Relaxed structures: GeO

In GeO, one O atom in 16 was replaced by H, P or Br. All runs used one cell of 32 atoms, in which the atoms and the lattice relaxed.

GeO (Pca21), relaxed in rVV10:
{"group": "Pca2_1", "cell": {"a": 5.205, "b": 5.31, "c": 4.878}, "sites": [["Ge", "4a", 0.0384, 0.7793, 0.005], ["O", "4a", 0.1218, 0.9005, 0.6346]]}

H substituting for O in GeO (Pca21), 1 in 16, spin-polarized, relaxed in r2SCAN+rVV10:
32
Lattice="-5.082 -5.2283 -4.692 5.118 5.2275 -4.7289 5.0906 -5.2355 4.6902" pbc="T T T"
H 0.527 -0.023 -7.754
Ge -0.312 -1.379 -7.048
O 1.915 0.546 -5.454
Ge 2.744 -1.087 -4.779
Ge 0.23 -4.056 -4.728
O 0.634 0.544 -3.055
O 3.138 -5.819 -2.996
O -1.886 -5.596 -3.004
O 0.672 -4.741 -2.993
O 3.178 -0.409 -3.04
O 5.764 0.497 -3.027
Ge -0.205 -6.358 -2.375
Ge 2.401 -4.122 -2.392
Ge 4.885 -1.126 -2.422
Ge 2.308 1.193 -2.374
Ge 7.476 1.171 -2.398
Ge -2.504 -3.854 -2.338
Ge -0.162 -1.104 -2.329
O 4.469 -5.796 -0.666
O 4.479 -0.459 -0.671
O 7.024 0.515 -0.657
O -0.623 -5.701 -0.632
O 1.943 -4.75 -0.645
O 1.89 0.432 -0.644
Ge 5.288 -4.095 -0.135
Ge 7.868 -1.146 -0.11
Ge 2.734 -6.398 0.006
Ge 0.226 -4.049 -0.04
Ge 2.791 -1.143 -0.007
Ge 0.356 -9.346 0.276
O 3.191 -5.705 1.719
O 4.437 -5.642 4.066

H substituting for O in GeO (Pca21), 1 in 16, spin-polarized, relaxed in rVV10:
32
Lattice="-5.2368 -5.2229 -4.8342 5.2651 5.2344 -4.8763 5.2821 -5.278 4.8461" pbc="T T T"
H 0.519 0.037 -8.001
Ge -0.326 -1.358 -7.278
O 1.98 0.563 -5.613
Ge 0.265 -4.06 -4.868
Ge 2.835 -1.109 -4.922
O 3.258 -5.862 -3.079
O -1.935 -5.607 -3.083
O 0.711 -4.739 -3.076
O 3.274 -0.439 -3.129
O 5.952 0.486 -3.115
O 0.654 0.569 -3.145
Ge 2.486 -4.135 -2.455
Ge 5.026 -1.162 -2.491
Ge 7.714 1.152 -2.469
Ge -0.208 -6.388 -2.446
Ge -2.561 -3.834 -2.384
Ge -0.182 -1.118 -2.402
Ge 2.379 1.196 -2.44
O 4.643 -5.84 -0.684
O 2.031 -4.76 -0.656
O 4.622 -0.497 -0.685
O 1.947 0.441 -0.65
O 7.26 0.504 -0.673
O -0.62 -5.755 -0.642
Ge 5.502 -4.112 -0.119
Ge 8.133 -1.188 -0.106
Ge 2.857 -6.441 0.009
Ge 0.264 -4.069 -0.033
Ge 2.883 -1.159 0.006
Ge 0.393 -9.37 0.272
O 3.318 -5.759 1.778
O 4.603 -5.694 4.201

P substituting for O in GeO (Pca21), 1 in 16, spin-polarized, relaxed in r2SCAN+rVV10:
32
Lattice="-5.2002 -5.2023 -4.7507 5.1752 5.34 -4.8763 5.0416 -5.1831 4.9048" pbc="T T T"
Ge -0.225 -0.885 -7.26
Ge 2.637 1.474 -6.99
O 1.971 0.556 -5.371
Ge 2.808 -1.095 -4.855
Ge 0.101 -4 -4.735
O 3.255 -0.528 -3.056
O 0.687 0.337 -3.082
O 5.745 0.594 -3.06
O 3.023 -5.677 -2.952
O -2.037 -5.563 -3.002
O 0.53 -4.71 -3.014
P 5.36 -3.723 -2.753
Ge 2.342 1.115 -2.463
Ge -0.328 -6.337 -2.419
Ge -0.227 -1.236 -2.4
Ge 4.939 -1.01 -2.385
Ge 7.463 1.275 -2.386
Ge 2.225 -4.011 -2.342
O 4.464 -0.452 -0.653
O 1.905 0.499 -0.702
O -0.68 -5.707 -0.613
O 1.848 -4.704 -0.585
O 7.008 0.571 -0.646
O 4.387 -5.74 -0.525
Ge -0.021 -9.085 -0.259
Ge 2.706 -1.078 0.039
Ge 7.882 -1.057 -0.003
Ge 2.673 -6.355 0.086
Ge 0.14 -4.068 0.051
Ge 5.235 -4.075 0.113
O 3.124 -5.684 1.836
O 4.387 -5.672 4.237

P substituting for O in GeO (Pca21), 1 in 16, spin-polarized, relaxed in rVV10:
32
Lattice="-5.3701 -5.2691 -4.8872 5.35 5.4204 -5.0357 5.1844 -5.2399 5.0592" pbc="T T T"
Ge -0.237 -0.9 -7.479
Ge 2.711 1.503 -7.204
O -0.663 -0.585 -5.601
O 2.028 0.586 -5.533
Ge 2.909 -1.095 -5.004
Ge 0.101 -4.044 -4.872
O 0.697 0.362 -3.171
O 5.915 0.653 -3.152
O -2.116 -5.647 -3.082
O 0.537 -4.749 -3.095
O 3.347 -0.536 -3.15
O 3.11 -5.76 -3.033
P 5.538 -3.767 -2.86
Ge -0.351 -6.407 -2.484
Ge -0.244 -1.247 -2.479
Ge 5.084 -1.007 -2.46
Ge 2.411 1.14 -2.549
Ge 7.682 1.308 -2.464
Ge 2.282 -4.058 -2.407
O 4.605 -0.462 -0.665
O 1.976 0.545 -0.73
O 7.23 0.61 -0.666
O -0.707 -5.783 -0.623
O 1.901 -4.735 -0.592
Ge -0.039 -9.183 -0.258
Ge 2.796 -1.07 0.031
Ge 8.143 -1.05 -0.012
Ge 2.751 -6.427 0.084
Ge 0.143 -4.11 0.06
Ge 5.386 -4.12 0.128
O 3.197 -5.767 1.894
O 4.523 -5.751 4.371

Br substituting for O in GeO (Pca21), 1 in 16, spin-polarized, relaxed in r2SCAN+rVV10:
32
Lattice="-5.2468 -5.3912 -4.8241 5.2092 5.3577 -4.7513 5.3516 -5.4395 4.7902" pbc="T T T"
Ge -0.454 -1.5 -7.072
Ge 2.669 1.251 -6.792
O 1.886 0.267 -5.324
Ge 0.466 -4.189 -4.782
Ge 2.964 -1.109 -4.572
O -1.946 -5.62 -3.056
O 0.763 -4.961 -3.057
Br 5.741 -4.226 -3.063
O 3.296 -6.078 -3.017
O 3.464 -0.091 -3.035
O 0.422 0.02 -2.958
O 6.021 0.524 -2.999
Ge -0.282 -6.481 -2.457
Ge -0.479 -1.595 -2.491
Ge 2.511 -4.4 -2.391
Ge 7.798 0.923 -2.393
Ge 5.023 -0.987 -2.299
Ge 2.822 1.571 -2.295
O -0.676 -0.748 -0.778
O 2.044 0.619 -0.809
O -0.631 -5.748 -0.697
O 4.542 -6.19 -0.587
O 2.039 -5.058 -0.644
O 4.618 -0.263 -0.576
O 7.329 0.307 -0.629
Ge 2.765 -6.747 -0.026
Ge 0.402 -4.221 -0.03
Ge 8.155 -1.319 0.031
Ge 2.856 -0.906 0.011
Ge 5.507 -4.57 0.158
O 3.15 -6.195 1.75
Ge 5.521 -4.429 3.599

Br substituting for O in GeO (Pca21), 1 in 16, spin-polarized, relaxed in rVV10:
32
Lattice="-5.3424 -5.3269 -4.9565 5.3111 5.3063 -4.9032 5.5787 -5.5132 4.9358" pbc="T T T"
Ge -0.458 -1.464 -7.282
Ge 2.78 1.196 -6.956
O 1.946 0.194 -5.478
Ge 0.563 -4.168 -4.918
Ge 3.075 -1.201 -4.72
O 3.473 -6.121 -3.106
O -1.94 -5.635 -3.129
O 0.87 -4.933 -3.139
Br 6.017 -4.204 -3.142
O 3.56 -0.193 -3.121
O 6.209 0.519 -3.093
O 0.409 0.053 -3.034
Ge -0.526 -1.596 -2.593
Ge -0.213 -6.487 -2.522
Ge 2.677 -4.4 -2.467
Ge 8.044 0.841 -2.481
Ge 5.194 -1.046 -2.36
Ge 2.874 1.501 -2.405
O -0.712 -0.78 -0.805
O 2.095 0.604 -0.83
O -0.58 -5.757 -0.714
O 2.191 -5.022 -0.657
O 7.559 0.236 -0.663
O 4.743 -6.254 -0.599
O 4.752 -0.322 -0.588
Ge 2.896 -6.783 -0.053
Ge 0.503 -4.19 -0.032
Ge 8.394 -1.428 0.025
Ge 2.942 -0.954 0.011
Ge 5.77 -4.627 0.17
O 3.272 -6.28 1.794
Ge 5.747 -4.495 3.769
